Relaxed structures from a DFT study of an adlayer of SiH3 on Si-terminated NbSi2(10-12)

They can include metastable forms and reference structures, such as a clean host or a free molecule. Learned potentials proposed many of the starting structures, and made any amorphous part.

A slab (H39Nb27Si73), relaxed in rev-vdW-DF2 with the first 45 atoms held:
139
Lattice="14.3393 0 0 -4.658 10.7008 0 0 0 25" pbc="T T F"
Si 10.837 1.617 6
Si 6.56 2.243 6.037
Si -0.275 5.184 6
Si 9.787 5.81 6.037
Si 2.952 8.751 6
Si -1.325 9.377 6.037
Si 13.782 0.504 6.487
Si 2.67 4.071 6.487
Si 5.897 7.638 6.487
Nb 8.364 0.541 6.881
Si 4.105 1.081 6.863
Nb 11.592 4.108 6.881
Si 7.332 4.648 6.863
Nb 0.479 7.674 6.881
Si 10.559 8.215 6.863
Nb 0.284 2.986 7.313
Nb 3.511 6.553 7.313
Nb 6.738 10.12 7.313
Nb 1.702 0.082 7.744
Nb 4.929 3.648 7.744
Nb 8.156 7.215 7.744
Si 9.119 3.031 7.763
Si -1.993 6.598 7.763
Si 1.234 10.165 7.763
Si 12.238 1.901 8.138
Si 1.126 5.468 8.138
Si 4.353 9.035 8.138
Si 6.803 2.023 8.588
Si 2.526 2.649 8.626
Si 10.03 5.59 8.588
Si 5.753 6.216 8.626
Si -1.082 9.157 8.588
Si 8.981 9.783 8.626
Si 9.748 0.911 9.076
Si -1.364 4.478 9.076
Si 1.863 8.045 9.076
Nb 4.331 0.947 9.47
Si 0.071 1.487 9.451
Nb 7.558 4.514 9.47
Si 3.298 5.054 9.451
Nb 10.785 8.081 9.47
Si 6.525 8.621 9.451
Nb 10.589 3.393 9.901
Nb -0.523 6.96 9.901
Nb 2.704 10.526 9.901
Si 5.099 3.432 10.311
Nb 0.888 4.061 10.33
Si 8.283 7.011 10.326
Nb 4.115 7.618 10.276
Si -2.803 10.573 10.328
Nb 12.007 0.501 10.395
Si 8.225 2.289 10.709
Si 11.455 5.84 10.697
Si 0.343 9.407 10.703
Si 2.764 2.427 11.112
Si 9.253 9.593 11.137
Si 12.85 3.072 11.236
Si 1.721 6.613 11.152
Si 4.954 10.226 11.207
Si 5.959 6.011 11.277
Si 8.94 4.895 11.718
Si -2.131 8.422 11.734
Si 5.735 1.262 11.756
Nb 3.507 4.936 11.986
Nb 6.7 8.488 12.14
Nb 0.367 1.398 12.186
Si 10.366 1.904 12.169
Si -0.733 5.468 12.209
Si 2.509 9.074 12.216
Nb 3.324 0.184 12.402
Nb 6.529 3.76 12.424
Nb 9.744 7.364 12.407
Nb 7.974 0.875 12.85
Nb 11.223 4.434 12.85
Si 4.203 7.4 12.848
Nb 0.145 7.963 12.841
Si 12.358 0.403 13.012
Si 1.154 3.988 12.964
Si 4.168 2.639 13.071
Si 7.507 6.161 13.358
Si -3.628 9.747 13.354
Si 8.98 3.269 13.636
Si -2.355 6.778 13.617
Si 4.72 9.562 13.736
Si 0.929 10.34 13.723
Si 2.057 6.332 13.794
Si -1.005 3.307 14
H 6.773 8.368 14.008
Si 8.433 8.904 13.971
H 0.454 1.307 14.052
Si 2.182 1.833 14.084
Si 4.79 4.843 14.238
H 9.311 7.381 14.225
H 2.947 0.309 14.258
H 6.204 4.016 14.294
H 5.173 6.263 14.64
H 7.693 0.871 14.802
H 0.184 8.146 14.806
Si 11.681 0.79 15.233
Si -0.893 7.09 15.342
H -0.181 5.792 15.434
H 8.336 9.088 15.446
H 10.841 1.986 15.471
Si 8.146 2.221 15.489
H 4.307 4.161 15.485
Si 10.982 4.859 15.508
H 2.096 1.974 15.563
Si 7.532 5.966 15.79
Si -3.441 9.586 15.764
H 6.347 10.284 15.795
H 10.23 6.108 15.865
Si 5.355 0.163 16.031
H 12.954 0.838 16.003
H 6.844 2.77 15.952
H 2.892 8.501 16.008
Si 4.302 9.015 15.998
H 4.577 1.437 16.178
H 8.347 4.775 16.153
Si 2.391 5.917 16.156
H -2.016 9.734 16.158
H -2.079 5.124 16.269
H 10.404 8.268 16.26
Si -0.586 3.143 16.437
H 10.355 3.803 16.383
H 2.112 4.473 16.41
H 6.203 5.714 16.423
H -4.19 10.682 16.441
H 8.109 7.17 16.459
H 5.248 7.984 16.52
H 8.918 1.715 16.656
H 0.4 2.067 16.748
H 3.763 6.192 16.669
H -1.16 7.671 16.682
H -0.05 9.768 16.711
H 6.639 0.316 16.778
H 4.331 10.189 16.914
H -0.032 4.398 17.014
H 1.449 6.757 16.963
H 12.507 2.827 17.191

A slab (H39Nb27Si73), relaxed in rev-vdW-DF2 with the first 45 atoms held:
139
Lattice="14.3393 0 0 -4.658 10.7008 0 0 0 25" pbc="T T F"
Si 10.837 1.617 6
Si 6.56 2.243 6.037
Si -0.275 5.184 6
Si 9.787 5.81 6.037
Si 2.952 8.751 6
Si -1.325 9.377 6.037
Si 13.782 0.504 6.487
Si 2.67 4.071 6.487
Si 5.897 7.638 6.487
Nb 8.364 0.541 6.881
Si 4.105 1.081 6.863
Nb 11.592 4.108 6.881
Si 7.332 4.648 6.863
Nb 0.479 7.674 6.881
Si 10.559 8.215 6.863
Nb 0.284 2.986 7.313
Nb 3.511 6.553 7.313
Nb 6.738 10.12 7.313
Nb 1.702 0.082 7.744
Nb 4.929 3.648 7.744
Nb 8.156 7.215 7.744
Si 9.119 3.031 7.763
Si -1.993 6.598 7.763
Si 1.234 10.165 7.763
Si 12.238 1.901 8.138
Si 1.126 5.468 8.138
Si 4.353 9.035 8.138
Si 6.803 2.023 8.588
Si 2.526 2.649 8.626
Si 10.03 5.59 8.588
Si 5.753 6.216 8.626
Si -1.082 9.157 8.588
Si 8.981 9.783 8.626
Si 9.748 0.911 9.076
Si -1.364 4.478 9.076
Si 1.863 8.045 9.076
Nb 4.331 0.947 9.47
Si 0.071 1.487 9.451
Nb 7.558 4.514 9.47
Si 3.298 5.054 9.451
Nb 10.785 8.081 9.47
Si 6.525 8.621 9.451
Nb 10.589 3.393 9.901
Nb -0.523 6.96 9.901
Nb 2.704 10.526 9.901
Si 5.098 3.428 10.309
Nb 0.895 4.062 10.34
Si 8.283 7.014 10.315
Nb 4.115 7.615 10.279
Si -2.812 10.569 10.326
Nb 12.006 0.506 10.393
Si 8.235 2.282 10.697
Si 11.454 5.841 10.694
Si 0.341 9.404 10.692
Si 2.727 2.421 11.079
Si 9.243 9.592 11.128
Si 12.839 3.079 11.235
Si 1.736 6.604 11.157
Si 4.948 10.237 11.204
Si 5.93 6.002 11.31
Si 5.779 1.226 11.681
Si 8.955 4.89 11.695
Si -2.154 8.418 11.716
Nb 3.531 4.939 12.148
Nb 6.699 8.513 12.128
Nb 0.326 1.385 12.169
Si 10.372 1.911 12.167
Si -0.73 5.474 12.23
Si 2.513 9.052 12.235
Nb 3.308 0.198 12.415
Nb 6.586 3.725 12.381
Nb 9.729 7.369 12.4
Si 4.253 7.396 12.836
Nb 0.111 7.99 12.829
Nb 7.973 0.874 12.853
Nb 11.218 4.446 12.85
Si 12.334 0.407 13.014
Si 4.23 2.509 12.977
Si 1.142 3.946 12.971
Si 7.488 6.179 13.257
Si -3.629 9.735 13.338
Si 8.985 3.27 13.628
Si -2.378 6.796 13.606
Si 1.927 6.388 13.744
Si 0.932 10.351 13.741
Si 4.705 9.551 13.752
Si 2.094 1.814 14.031
Si -1.031 3.33 13.998
H 6.769 8.418 14.001
Si 8.429 8.917 13.96
H 0.435 1.295 14.056
H 4.087 5.2 14.078
H 9.276 7.396 14.217
H 2.938 0.298 14.256
H 6.389 4.237 14.254
Si 4.869 3.917 14.544
H 7.67 0.867 14.792
H 0.159 8.143 14.798
Si 11.655 0.789 15.235
Si -0.949 7.125 15.342
H -0.27 5.808 15.445
H 8.353 9.137 15.432
H 10.822 1.994 15.457
H 2.113 2.074 15.497
Si 8.152 2.215 15.47
Si 10.792 4.859 15.5
Si 7.158 6.13 15.603
H 5.664 6.16 15.714
H 9.799 5.957 15.776
Si -3.444 9.593 15.751
H 6.314 10.294 15.82
H 6.838 2.742 15.931
H 12.922 0.858 16.013
H 4.731 3.837 16.016
Si 2.332 5.884 16.047
H 2.779 8.559 15.974
Si 4.195 9.067 16.013
Si 5.332 0.098 16.072
H 2.15 4.413 16.244
H 7.595 4.862 16.25
H -2.018 9.739 16.151
H 4.403 1.257 16.268
H 11.973 5.344 16.323
H 10.384 8.292 16.278
H 0.482 0.015 16.404
Si -0.609 3.177 16.426
H 10.289 3.746 16.383
H 3.759 6.163 16.38
H 7.687 7.286 16.382
H 8.896 1.717 16.658
H -1.19 7.714 16.682
H 5.081 8.073 16.679
H 0.08 9.611 16.75
H 6.589 0.409 16.814
H 0.375 2.112 16.774
H 4.183 10.291 16.858
H -0.074 4.449 16.987
H 1.479 6.631 17.02
H 12.468 2.891 17.165

A slab (H39Nb27Si73), relaxed in rev-vdW-DF2 with the first 45 atoms held:
139
Lattice="14.3393 0 0 -4.658 10.7008 0 0 0 25" pbc="T T F"
Si 10.837 1.617 6
Si 6.56 2.243 6.037
Si -0.275 5.184 6
Si 9.787 5.81 6.037
Si 2.952 8.751 6
Si -1.325 9.377 6.037
Si 13.782 0.504 6.487
Si 2.67 4.071 6.487
Si 5.897 7.638 6.487
Nb 8.364 0.541 6.881
Si 4.105 1.081 6.863
Nb 11.592 4.108 6.881
Si 7.332 4.648 6.863
Nb 0.479 7.674 6.881
Si 10.559 8.215 6.863
Nb 0.284 2.986 7.313
Nb 3.511 6.553 7.313
Nb 6.738 10.12 7.313
Nb 1.702 0.082 7.744
Nb 4.929 3.648 7.744
Nb 8.156 7.215 7.744
Si 9.119 3.031 7.763
Si -1.993 6.598 7.763
Si 1.234 10.165 7.763
Si 12.238 1.901 8.138
Si 1.126 5.468 8.138
Si 4.353 9.035 8.138
Si 6.803 2.023 8.588
Si 2.526 2.649 8.626
Si 10.03 5.59 8.588
Si 5.753 6.216 8.626
Si -1.082 9.157 8.588
Si 8.981 9.783 8.626
Si 9.748 0.911 9.076
Si -1.364 4.478 9.076
Si 1.863 8.045 9.076
Nb 4.331 0.947 9.47
Si 0.071 1.487 9.451
Nb 7.558 4.514 9.47
Si 3.298 5.054 9.451
Nb 10.785 8.081 9.47
Si 6.525 8.621 9.451
Nb 10.589 3.393 9.901
Nb -0.523 6.96 9.901
Nb 2.704 10.526 9.901
Si 5.102 3.433 10.313
Nb 0.891 4.063 10.33
Si 8.282 7.01 10.316
Nb 4.107 7.62 10.274
Si -2.802 10.574 10.327
Nb 12.006 0.503 10.395
Si 8.232 2.284 10.72
Si 11.457 5.84 10.686
Si 0.338 9.408 10.702
Si 2.765 2.428 11.107
Si 9.246 9.593 11.13
Si 12.855 3.071 11.218
Si 1.719 6.605 11.155
Si 4.942 10.237 11.22
Si 5.963 6.018 11.286
Si 8.93 4.912 11.732
Si -2.133 8.421 11.738
Si 5.753 1.257 11.754
Nb 3.518 4.939 12.009
Nb 6.679 8.503 12.09
Nb 0.372 1.401 12.18
Si 10.384 1.904 12.184
Si -0.731 5.465 12.212
Si 2.479 9.071 12.176
Nb 3.325 0.184 12.402
Nb 6.536 3.763 12.422
Nb 9.759 7.36 12.375
Nb 11.229 4.426 12.829
Si 4.16 7.384 12.831
Nb 0.141 7.965 12.845
Nb 7.987 0.869 12.875
Si 12.409 0.436 13.031
Si 1.145 3.972 12.965
Si 4.175 2.628 13.052
Si 7.48 6.254 13.377
Si -3.677 9.747 13.364
Si 8.973 3.295 13.626
Si -2.367 6.772 13.611
Si 0.935 10.35 13.728
Si 1.989 6.274 13.802
Si 4.631 9.48 13.835
Si 8.395 8.841 13.938
H 6.284 8.993 13.894
H 0.484 1.281 14.044
Si -1.035 3.256 13.976
Si 2.184 1.832 14.081
H 9.375 7.344 14.191
H 2.925 0.298 14.258
H 6.249 4.006 14.29
Si 4.818 4.78 14.286
H 7.642 0.943 14.816
H 5.231 6.135 14.822
H 0.173 8.157 14.809
Si 11.63 0.757 15.232
Si -0.929 7.125 15.347
H 8.15 8.871 15.41
H 10.834 1.983 15.452
Si 8.138 2.286 15.495
H 4.321 4.03 15.489
Si 10.918 4.777 15.479
H -0.243 5.819 15.483
H 2.086 1.98 15.559
H 10.004 5.923 15.744
H 6.194 10.278 15.726
Si 7.303 6.355 15.806
Si -3.533 9.573 15.777
H 2.516 8.7 15.94
Si 5.258 0.268 16.002
H 6.852 2.853 15.973
H 12.853 0.735 16.078
H 4.451 1.529 16.055
Si 3.955 9.108 16.079
Si 2.343 5.854 16.155
H 6.274 7.349 16.201
H 10.386 8.21 16.218
H -2.136 9.811 16.225
H -2.214 5.195 16.291
Si -0.617 3.099 16.405
H 10.357 3.694 16.361
H 2.109 4.406 16.425
H 6.922 5.017 16.353
H 8.543 6.798 16.502
H -4.377 10.591 16.46
H 3.725 6.165 16.613
H 8.924 1.787 16.655
H 0.37 2.031 16.74
H -1.208 7.748 16.665
H -0.164 9.88 16.676
H 6.481 0.493 16.824
H 3.992 10.401 16.812
H -0.069 4.372 16.945
H 4.666 8.114 16.919
H 1.417 6.674 16.996
H 12.476 2.809 17.167

A slab (H39Nb27Si73), relaxed in rev-vdW-DF2 with the first 45 atoms held:
139
Lattice="14.3393 0 0 -4.658 10.7008 0 0 0 25" pbc="T T F"
Si 10.837 1.617 6
Si 6.56 2.243 6.037
Si -0.275 5.184 6
Si 9.787 5.81 6.037
Si 2.952 8.751 6
Si -1.325 9.377 6.037
Si 13.782 0.504 6.487
Si 2.67 4.071 6.487
Si 5.897 7.638 6.487
Nb 8.364 0.541 6.881
Si 4.105 1.081 6.863
Nb 11.592 4.108 6.881
Si 7.332 4.648 6.863
Nb 0.479 7.674 6.881
Si 10.559 8.215 6.863
Nb 0.284 2.986 7.313
Nb 3.511 6.553 7.313
Nb 6.738 10.12 7.313
Nb 1.702 0.082 7.744
Nb 4.929 3.648 7.744
Nb 8.156 7.215 7.744
Si 9.119 3.031 7.763
Si -1.993 6.598 7.763
Si 1.234 10.165 7.763
Si 12.238 1.901 8.138
Si 1.126 5.468 8.138
Si 4.353 9.035 8.138
Si 6.803 2.023 8.588
Si 2.526 2.649 8.626
Si 10.03 5.59 8.588
Si 5.753 6.216 8.626
Si -1.082 9.157 8.588
Si 8.981 9.783 8.626
Si 9.748 0.911 9.076
Si -1.364 4.478 9.076
Si 1.863 8.045 9.076
Nb 4.331 0.947 9.47
Si 0.071 1.487 9.451
Nb 7.558 4.514 9.47
Si 3.298 5.054 9.451
Nb 10.785 8.081 9.47
Si 6.525 8.621 9.451
Nb 10.589 3.393 9.901
Nb -0.523 6.96 9.901
Nb 2.704 10.526 9.901
Si 5.094 3.422 10.304
Nb 0.889 4.054 10.344
Si 8.29 7.014 10.312
Nb 4.112 7.624 10.277
Si -2.816 10.568 10.322
Nb 12.005 0.502 10.396
Si 8.225 2.276 10.701
Si 11.46 5.84 10.697
Si 0.344 9.409 10.704
Si 2.755 2.426 11.1
Si 9.248 9.589 11.122
Si 12.831 3.079 11.245
Si 5.935 6.003 11.224
Si 1.735 6.604 11.161
Si 4.949 10.223 11.206
Si 8.974 4.891 11.663
Si -2.131 8.429 11.707
Si 5.73 1.266 11.751
Nb 0.312 1.374 12.15
Nb 3.541 4.921 12.068
Nb 6.7 8.489 12.144
Si 10.36 1.908 12.162
Si -0.731 5.473 12.206
Si 2.504 9.058 12.223
Nb 3.304 0.209 12.399
Nb 6.567 3.771 12.369
Nb 9.751 7.368 12.393
Si 4.236 7.394 12.835
Nb 0.129 7.967 12.839
Nb 7.965 0.866 12.853
Nb 11.205 4.446 12.872
Si 12.318 0.39 13.012
Si 1.15 3.963 12.969
Si 4.276 2.604 13.149
Si 7.529 6.145 13.204
Si -3.604 9.735 13.338
Si 8.932 3.263 13.618
Si -2.359 6.807 13.583
Si 4.713 9.556 13.748
Si 2.031 6.379 13.776
Si 0.915 10.333 13.759
H 0.383 1.304 14.038
Si 2.042 1.812 13.991
Si -1.015 3.337 14.001
H 6.818 8.321 14.008
Si 8.447 8.931 13.952
H 2.99 0.36 14.238
H 9.342 7.434 14.22
H 6.283 3.985 14.25
Si 4.939 4.917 14.292
H 4.48 2.423 14.637
H 7.638 0.825 14.771
H 5.539 6.21 14.847
H 0.205 8.094 14.805
Si 11.658 0.77 15.235
Si -0.941 7.116 15.326
Si 10.788 4.722 15.413
H -0.357 5.754 15.445
H 8.378 9.125 15.429
H 10.769 1.932 15.465
H 2.054 2.084 15.457
Si 8.094 2.184 15.455
H 4.46 4.253 15.549
Si 7.82 5.944 15.539
Si -3.413 9.605 15.749
H 9.366 5.678 15.754
H 6.388 10.252 15.845
H 6.773 2.696 15.909
H 12.926 0.905 16.006
H 2.883 8.513 16.023
Si 4.3 9.013 16.013
Si 5.367 0.002 16.116
Si 2.34 5.898 16.116
H -1.989 9.768 16.156
H 2.115 4.438 16.33
H 7.181 4.834 16.3
H 11.525 5.671 16.346
H 7.703 7.197 16.347
H 10.433 8.297 16.28
H 0.491 0.007 16.415
H 4.392 1.1 16.411
Si -0.616 3.182 16.421
H 10.272 3.715 16.403
H 8.856 1.686 16.633
H 3.703 6.208 16.631
H 5.223 7.969 16.552
H -1.195 7.707 16.662
H 6.646 0.345 16.808
H 0.218 9.46 16.781
H 0.301 2.096 16.874
H 1.373 6.681 16.949
H 4.339 10.186 16.931
H -0.085 4.455 16.984
H 12.401 2.993 17.096

A slab (H42Nb27Si74), relaxed in rev-vdW-DF2 with the first 45 atoms held:
143
Lattice="14.3393 0 0 -4.658 10.7008 0 0 0 25" pbc="T T F"
Si 10.837 1.617 6
Si 6.56 2.243 6.037
Si -0.275 5.184 6
Si 9.787 5.81 6.037
Si 2.952 8.751 6
Si -1.325 9.377 6.037
Si 13.782 0.504 6.487
Si 2.67 4.071 6.487
Si 5.897 7.638 6.487
Nb 8.364 0.541 6.881
Si 4.105 1.081 6.863
Nb 11.592 4.108 6.881
Si 7.332 4.648 6.863
Nb 0.479 7.674 6.881
Si 10.559 8.215 6.863
Nb 0.284 2.986 7.313
Nb 3.511 6.553 7.313
Nb 6.738 10.12 7.313
Nb 1.702 0.082 7.744
Nb 4.929 3.648 7.744
Nb 8.156 7.215 7.744
Si 9.119 3.031 7.763
Si -1.993 6.598 7.763
Si 1.234 10.165 7.763
Si 12.238 1.901 8.138
Si 1.126 5.468 8.138
Si 4.353 9.035 8.138
Si 6.803 2.023 8.588
Si 2.526 2.649 8.626
Si 10.03 5.59 8.588
Si 5.753 6.216 8.626
Si -1.082 9.157 8.588
Si 8.981 9.783 8.626
Si 9.748 0.911 9.076
Si -1.364 4.478 9.076
Si 1.863 8.045 9.076
Nb 4.331 0.947 9.47
Si 0.071 1.487 9.451
Nb 7.558 4.514 9.47
Si 3.298 5.054 9.451
Nb 10.785 8.081 9.47
Si 6.525 8.621 9.451
Nb 10.589 3.393 9.901
Nb -0.523 6.96 9.901
Nb 2.704 10.526 9.901
Si 5.094 3.444 10.327
Nb 0.893 4.064 10.33
Si 8.28 7.005 10.319
Nb 4.114 7.631 10.262
Si -2.803 10.57 10.319
Nb 12.01 0.501 10.383
Si 8.225 2.283 10.732
Si 11.45 5.844 10.688
Si 0.33 9.388 10.738
Si 2.786 2.435 11.112
Si 9.249 9.589 11.119
Si 12.85 3.06 11.186
Si 1.706 6.627 11.222
Si 4.951 10.224 11.219
Si 5.966 6.017 11.27
Si 5.772 1.285 11.72
Si 8.908 4.914 11.745
Si -2.118 8.405 11.763
Nb 3.481 4.953 12.042
Nb 6.715 8.502 12.061
Si 2.509 9.038 12.097
Nb 0.369 1.386 12.166
Si 10.373 1.892 12.167
Si -0.731 5.465 12.204
Nb 3.324 0.169 12.385
Nb 6.524 3.772 12.45
Nb 9.751 7.369 12.382
Nb 11.209 4.413 12.808
Si 4.279 7.358 12.78
Nb 7.996 0.816 12.877
Si 1.076 3.844 12.925
Si 12.425 0.444 13.018
Nb 0.177 7.97 12.985
Si 4.172 2.638 13.088
Si 7.483 6.254 13.404
Si -3.651 9.758 13.373
Si 8.966 3.253 13.63
Si -2.423 6.707 13.612
Si 0.93 10.443 13.711
Si -1.143 3.081 13.875
Si 8.394 8.88 13.931
H 6.389 8.968 13.858
Si 4.694 9.386 13.925
H 0.499 1.196 14.006
Si 1.798 5.841 14.037
Si 2.197 1.802 14.073
H 2.943 0.251 14.235
H 9.395 7.378 14.202
H 6.23 4.099 14.308
Si 4.75 4.825 14.303
H 7.735 0.818 14.83
H 5.111 6.184 14.842
H -0.449 8.474 14.766
H 3.054 7.233 15.014
Si 1.876 8.208 15.03
Si 11.526 0.948 15.14
H 2.716 9.458 15.171
H 10.91 2.279 15.327
H 10.388 0.013 15.351
H 8.119 8.929 15.39
Si 8.17 2.193 15.49
H 4.356 4.01 15.501
Si 10.92 4.854 15.47
Si -1.236 7.267 15.459
H 2.039 1.841 15.552
H 10.147 6.098 15.785
H -0.279 6.211 15.83
Si -3.703 9.709 15.812
Si 7.55 6.068 15.851
Si 5.202 0.402 15.97
H 4.569 1.756 16.037
H 6.868 2.727 15.963
H 12.491 0.61 16.225
H 8.119 4.728 16.161
H -2.155 5.163 16.243
Si -0.673 3.011 16.269
H 10.313 8.326 16.266
Si 4.939 8.91 16.289
H 9.606 10.631 16.35
H 10.295 3.829 16.383
Si 2.207 5.224 16.399
H 1.296 8.012 16.401
H -2.405 10.134 16.404
H 6.223 6.109 16.53
H 8.389 7.104 16.516
H 8.969 1.691 16.645
H 2.256 3.748 16.602
H -0.089 4.343 16.561
H -0.413 10.118 16.553
H 0.314 1.981 16.688
H 4.277 7.655 16.748
H -1.673 8.017 16.662
H 6.372 8.844 16.712
H 6.421 0.389 16.838
H 3.538 5.773 16.793
H 4.294 10.046 17.015
H 12.466 2.862 17.138
H 1.235 5.823 17.36

A slab (H42Nb27Si74), relaxed in rev-vdW-DF2 with the first 45 atoms held:
143
Lattice="14.3393 0 0 -4.658 10.7008 0 0 0 25" pbc="T T F"
Si 10.837 1.617 6
Si 6.56 2.243 6.037
Si -0.275 5.184 6
Si 9.787 5.81 6.037
Si 2.952 8.751 6
Si -1.325 9.377 6.037
Si 13.782 0.504 6.487
Si 2.67 4.071 6.487
Si 5.897 7.638 6.487
Nb 8.364 0.541 6.881
Si 4.105 1.081 6.863
Nb 11.592 4.108 6.881
Si 7.332 4.648 6.863
Nb 0.479 7.674 6.881
Si 10.559 8.215 6.863
Nb 0.284 2.986 7.313
Nb 3.511 6.553 7.313
Nb 6.738 10.12 7.313
Nb 1.702 0.082 7.744
Nb 4.929 3.648 7.744
Nb 8.156 7.215 7.744
Si 9.119 3.031 7.763
Si -1.993 6.598 7.763
Si 1.234 10.165 7.763
Si 12.238 1.901 8.138
Si 1.126 5.468 8.138
Si 4.353 9.035 8.138
Si 6.803 2.023 8.588
Si 2.526 2.649 8.626
Si 10.03 5.59 8.588
Si 5.753 6.216 8.626
Si -1.082 9.157 8.588
Si 8.981 9.783 8.626
Si 9.748 0.911 9.076
Si -1.364 4.478 9.076
Si 1.863 8.045 9.076
Nb 4.331 0.947 9.47
Si 0.071 1.487 9.451
Nb 7.558 4.514 9.47
Si 3.298 5.054 9.451
Nb 10.785 8.081 9.47
Si 6.525 8.621 9.451
Nb 10.589 3.393 9.901
Nb -0.523 6.96 9.901
Nb 2.704 10.526 9.901
Si 5.09 3.434 10.32
Nb 0.897 4.064 10.342
Si 8.278 7.011 10.31
Nb 4.112 7.623 10.28
Si -2.812 10.568 10.319
Nb 12.009 0.505 10.383
Si 8.238 2.274 10.719
Si 11.446 5.844 10.686
Si 0.322 9.389 10.734
Si 2.755 2.431 11.074
Si 9.244 9.587 11.111
Si 12.84 3.069 11.188
Si 1.723 6.627 11.242
Si 4.946 10.234 11.219
Si 5.949 6.006 11.292
Si 5.809 1.257 11.652
Si 8.936 4.904 11.708
Si -2.139 8.402 11.749
Nb 0.327 1.374 12.146
Nb 6.716 8.525 12.053
Si 2.505 9.034 12.1
Si 10.382 1.901 12.166
Nb 3.51 4.96 12.194
Si -0.729 5.467 12.224
Nb 3.304 0.188 12.409
Nb 6.585 3.732 12.392
Nb 9.729 7.375 12.383
Nb 11.212 4.428 12.82
Si 4.322 7.375 12.802
Nb 7.994 0.82 12.881
Si 1.104 3.798 12.934
Si 12.401 0.44 13.015
Si 4.215 2.502 13.005
Nb 0.141 8.005 12.983
Si 7.465 6.253 13.291
Si -3.669 9.746 13.365
Si 8.972 3.257 13.621
Si -2.447 6.731 13.607
Si 0.916 10.478 13.751
Si -1.147 3.098 13.87
Si 1.558 5.926 13.916
Si 8.378 8.885 13.934
H 6.39 8.967 13.869
Si 4.697 9.413 13.944
H 0.449 1.205 14.01
Si 2.099 1.759 14.036
H 4.105 5.335 14.036
H 2.949 0.205 14.244
H 6.425 4.242 14.24
H 9.344 7.386 14.203
Si 4.87 3.995 14.483
H 7.699 0.823 14.817
H -0.489 8.488 14.768
H 3.018 7.327 14.965
Si 1.831 8.258 15.045
Si 11.528 0.953 15.139
H 10.874 2.268 15.303
H 2.634 9.522 15.255
H 8.104 8.971 15.394
H 5.779 10.678 15.401
H 2.022 1.891 15.513
Si 8.178 2.19 15.473
Si 10.722 4.878 15.469
Si -1.301 7.301 15.468
Si 7.139 6.162 15.648
H 9.681 5.937 15.7
H 5.658 6.381 15.792
Si -3.724 9.731 15.81
H 6.868 2.711 15.947
H -0.364 6.228 15.853
Si 5.173 0.354 16.042
H 4.792 3.955 15.957
H 12.515 0.675 16.221
H 4.396 1.622 16.192
H 7.414 4.809 16.207
Si 2.132 5.291 16.21
H 14.274 0 16.324
Si -0.715 3.073 16.263
H 2.198 3.801 16.29
H 11.861 5.454 16.309
H 10.249 8.37 16.302
Si 4.829 8.985 16.337
H 10.261 3.783 16.397
H 1.24 7.999 16.398
H -2.416 10.141 16.393
H -0.192 4.436 16.532
H 3.528 5.763 16.455
H 7.838 7.165 16.495
H 8.948 1.688 16.645
H -0.323 9.968 16.627
H -1.727 8.067 16.662
H 0.286 2.092 16.767
H 4.078 7.794 16.834
H 6.238 8.873 16.821
H 6.402 0.447 16.888
H 4.222 10.181 16.994
H 12.391 2.942 17.088
H 1.318 5.804 17.348
